Relaxed crystal structures

CoGaV3Se8 (R3m), relaxed in r2SCAN:
{"group": "R3m", "cell": {"a": 7.258, "c": 17.55}, "sites": [["Co", "3a", 0, 0, 0], ["Ga", "3a", 0, 0, 0.4107], ["V", "9b", 0.1431, 0.8569, 0.8694], ["Se", "3a", 0, 0, 0.2708], ["Se", "3a", 0, 0, 0.7756], ["Se", "9b", 0.1492, 0.8508, 0.1143], ["Se", "9b", 0.1597, 0.8403, 0.6103]]}

LiVMo2Se6 (P63/mcm), relaxed in r2SCAN:
{"group": "P6_3/mcm", "cell": {"a": 5.797, "c": 14.02}, "sites": [["V", "2a", 0, 0, 0.25], ["Li", "2b", 0, 0, 0], ["Mo", "4c", "1/3", "2/3", 0.25], ["Se", "12k", 0.3289, 0, 0.1349]]}

KVMo2Se6 (P-62m), relaxed in r2SCAN:
{"group": "P-62m", "cell": {"a": 5.801, "c": 8.683}, "sites": [["V", "1a", 0, 0, 0], ["K", "1b", 0, 0, 0.5], ["Mo", "2c", "1/3", "2/3", 0], ["Se", "6i", 0.3285, 0, 0.1855]]}

Nb2VMoSe6 (P6322), relaxed in r2SCAN:
{"group": "P6_322", "cell": {"a": 5.974, "c": 13.098}, "sites": [["Mo", "2a", 0, 0, 0], ["Nb", "4f", "1/3", "2/3", 1.0011], ["V", "2c", "1/3", "2/3", 0.25], ["Se", "12i", 0.3309, 0.0058, 0.1266]]}

Ta2VWSe6 (P6322), relaxed in r2SCAN:
{"group": "P6_322", "cell": {"a": 5.936, "c": 13.203}, "sites": [["W", "2a", 0, 0, 0], ["Ta", "4f", "1/3", "2/3", 0.001], ["V", "2c", "1/3", "2/3", 0.25], ["Se", "12i", 0.3313, 0.0064, 0.126]]}

NaVMo2Se6 (P63/mcm), relaxed in r2SCAN:
{"group": "P6_3/mcm", "cell": {"a": 5.798, "c": 15.694}, "sites": [["V", "2a", 0, 0, 0.25], ["Na", "2b", 0, 0, 0], ["Mo", "4c", "1/3", "2/3", 0.25], ["Se", "12k", 0.3284, 0, 0.1473]]}

V3Mo7Se18 (R-3m), relaxed in r2SCAN:
{"group": "R-3m", "cell": {"a": 10.011, "c": 40.429}, "sites": [["V", "3a", 0, 0, 0], ["V", "3b", 0, 0, 0.5], ["V", "6c", 0, 0, 0.0833], ["V", "6c", 0, 0, 0.4166], ["Mo", "6c", 0, 0, 0.7498], ["Mo", "36i", 0.3337, 0.0029, 0.0833], ["Se", "18h", 0.1107, 0.8893, 0.043], ["Se", "18h", 0.4423, 0.5577, 0.0436], ["Se", "18h", 0.7773, 0.2227, 0.0422], ["Se", "18h", 0.1081, 0.8919, 0.1231], ["Se", "18h", 0.444, 0.556, 0.1234], ["Se", "18h", 0.7777, 0.2223, 0.1242]]}

ZnV4Se8 (F-43m), relaxed in r2SCAN:
{"group": "F-43m", "cell": {"a": 10.263}, "sites": [["Zn", "4a", 0, 0, 0], ["V", "16e", 0.6098, 0.6098, 0.6098], ["Se", "16e", 0.3722, 0.3722, 0.3722], ["Se", "16e", 0.864, 0.864, 0.864]]}

BeV4Se8 (F-43m), relaxed in r2SCAN:
{"group": "F-43m", "cell": {"a": 10.102}, "sites": [["Be", "4a", 0, 0, 0], ["V", "16e", 0.6102, 0.6102, 0.6102], ["Se", "16e", 0.3706, 0.3706, 0.3706], ["Se", "16e", 0.8699, 0.8699, 0.8699]]}

Nb2VMoSe6 (P63/mcm), relaxed in r2SCAN:
{"group": "P6_3/mcm", "cell": {"a": 5.969, "c": 13.346}, "sites": [["Mo", "2a", 0, 0, 0.25], ["V", "2b", 0, 0, 0], ["Nb", "4c", "1/3", "2/3", 0.25], ["Se", "12k", 0.3316, 0, 0.1258]]}

AlV4Se8 (F-43m), relaxed in r2SCAN:
{"group": "F-43m", "cell": {"a": 10.333}, "sites": [["Al", "4a", 0, 0, 0], ["V", "16e", 0.6095, 0.6095, 0.6095], ["Se", "16e", 0.3731, 0.3731, 0.3731], ["Se", "16e", 0.8654, 0.8654, 0.8654]]}

BeV4Se7S (R3m), relaxed in r2SCAN:
{"group": "R3m", "cell": {"a": 7.106, "c": 17.428}, "sites": [["Be", "3a", 0, 0, 0], ["V", "3a", 0, 0, 0.6115], ["V", "9b", 0.8115, 0.1885, 0.7969], ["S", "3a", 0, 0, 0.3787], ["Se", "9b", 0.4931, 0.5069, 0.8782], ["Se", "3a", 0, 0, 0.8701], ["Se", "9b", 0.1603, 0.8397, 0.7109]]}
